Relaxed structures: Si0.9375Sn0.0625/Si0.375Ge0.625 on Si(001)

Each layer is strained to the substrate's lattice, and an alloy is one quasirandom cell.

A superlattice of the two layers (Ge28Si66Sn2), relaxed in r2SCAN:
96
Lattice="7.682 0 0 0 7.682 0 0 0 33.6142" pbc="T T T"
Si 7.66 3.844 0.715
Si 3.859 3.872 0.689
Si 3.842 7.648 0.724
Si 7.677 7.676 0.749
Si 1.927 3.845 2.022
Si 5.751 3.857 2.094
Si 1.927 7.675 2.094
Si 5.751 7.663 2.104
Si 5.741 1.922 3.445
Si 1.938 1.954 3.403
Si 1.919 5.724 3.429
Si 5.758 5.757 3.491
Si 0.02 1.945 4.75
Si 3.818 1.944 4.82
Si 0.023 5.733 4.825
Si 3.813 5.733 4.83
Si 0.111 0.032 6.081
Si 3.72 0 6.133
Si 0.003 3.8 6.195
Si 3.838 3.836 6.245
Si 1.891 0.03 7.579
Sn 5.779 0.025 7.597
Si 1.897 3.816 7.591
Si 5.786 3.804 7.599
Si 1.805 5.764 8.894
Si 1.916 1.926 9.012
Si 5.889 5.634 9.013
Si 5.759 2.037 9.131
Si 0.026 1.945 10.434
Si 3.811 1.952 10.445
Si 0.037 5.737 10.425
Sn 3.816 5.743 10.429
Si 0.006 0.003 11.778
Si 0.041 3.838 11.832
Si 3.842 0.122 11.889
Si 3.809 3.729 11.946
Si 1.899 0.024 13.202
Si 5.79 0.028 13.193
Si 5.791 3.817 13.203
Si 1.897 3.821 13.277
Si 5.765 5.767 14.534
Si 1.888 1.9 14.621
Si 5.8 1.919 14.598
Si 1.921 5.784 14.577
Si 3.848 1.91 15.933
Si 3.859 5.775 15.923
Si 7.668 5.776 15.928
Si 7.68 1.91 16.003
Si 3.848 3.846 17.271
Si 7.681 3.865 17.3
Si 3.873 7.68 17.311
Si 7.654 7.661 17.341
Si 5.755 0.011 18.716
Ge 5.756 3.831 18.699
Ge 1.931 3.882 18.689
Ge 1.931 7.643 18.711
Ge 1.92 1.93 20.119
Si 5.763 1.901 20.096
Ge 5.732 5.785 20.145
Si 1.952 5.753 20.157
Ge 3.875 1.925 21.533
Ge 7.648 1.925 21.543
Ge 0.028 5.757 21.559
Si 3.818 5.757 21.558
Ge 0.008 0.006 23.008
Ge 7.657 3.836 23.03
Ge 3.866 3.86 22.993
Ge 3.835 7.663 22.969
Si 5.749 3.847 24.437
Ge 5.75 7.676 24.436
Ge 1.935 0.03 24.462
Ge 1.933 3.813 24.463
Si 1.95 1.919 25.897
Ge 5.73 1.948 25.866
Ge 5.733 5.733 25.872
Ge 1.947 5.765 25.902
Ge 0.022 1.923 27.299
Si 3.82 1.923 27.298
Si 3.852 5.76 27.321
Ge 7.669 5.761 27.325
Si 3.864 0.006 28.67
Si 7.657 0.004 28.718
Si 0.004 3.839 28.712
Si 3.836 3.837 28.663
Si 5.748 0.028 30.075
Ge 5.749 3.81 30.087
Ge 1.932 3.871 30.1
Ge 1.931 7.653 30.084
Ge 1.924 1.916 31.524
Si 5.753 1.888 31.491
Si 1.946 5.767 31.536
Ge 5.73 5.794 31.494
Ge 3.878 1.908 32.946
Ge 7.641 1.908 32.939
Ge 0.012 5.771 32.929
Si 3.827 5.772 32.928
